Relaxed structures from a DFT study of a 5-layer stack of WS2 in AbA BaB CbC BaB AbA stacking; sites lettered from the bottom, anions in capitals

They can include metastable forms, forms that only their symmetry keeps from distorting, and reference structures, such as a clean host or a free molecule. Many lattices were held, and may come from another functional.

A free-standing sheet (10 S and 5 W atoms), relaxed in r2SCAN+rVV10:
15
Lattice="2.7482 -1.5867 0 2.7482 1.5867 0 0 0 43" pbc="T T F"
S 0 0 7.422
W 1.832 0 8.987
S 0 0 10.552
S 1.832 0 13.687
W 0 0 15.253
S 1.832 0 16.817
S 3.664 0 19.935
W 1.832 0 21.5
S 3.664 0 23.065
S 1.832 0 26.183
W 0 0 27.747
S 1.832 0 29.313
S 0 0 32.448
W 1.832 0 34.013
S 0 0 35.578

A free-standing sheet (10 S and 5 W atoms), relaxed in rev-vdW-DF2:
15
Lattice="2.7455 -1.5851 0 2.7455 1.5851 0 0 0 43" pbc="T T F"
S 0 0 7.497
W 1.83 0 9.075
S 0 0 10.655
S 1.83 0 13.711
W 0 0 15.292
S 1.83 0 16.87
S 3.661 0 19.92
W 1.83 0 21.5
S 3.661 0 23.08
S 1.83 0 26.13
W 0 0 27.708
S 1.83 0 29.289
S 0 0 32.345
W 1.83 0 33.925
S 0 0 35.503

A free-standing sheet (10 S and 5 W atoms), relaxed in optB86b-vdW:
15
Lattice="2.7439 -1.5842 0 2.7439 1.5842 0 0 0 43" pbc="T T F"
S 0 0 7.459
W 1.829 0 9.038
S 0 0 10.618
S 1.829 0 13.693
W 0 0 15.274
S 1.829 0 16.854
S 3.659 0 19.92
W 1.829 0 21.5
S 3.659 0 23.08
S 1.829 0 26.146
W 0 0 27.726
S 1.829 0 29.307
S 0 0 32.382
W 1.829 0 33.962
S 0 0 35.541

A free-standing sheet (10 S and 5 W atoms), relaxed in LDA:
15
Lattice="2.7114 -1.5654 0 2.7114 1.5654 0 0 0 43" pbc="T T F"
S 0 0 7.78
W 1.808 0 9.345
S 0 0 10.912
S 1.808 0 13.859
W 0 0 15.426
S 1.808 0 16.992
S 3.615 0 19.934
W 1.808 0 21.5
S 3.615 0 23.066
S 1.808 0 26.008
W 0 0 27.574
S 1.808 0 29.141
S 0 0 32.088
W 1.808 0 33.655
S 0 0 35.22
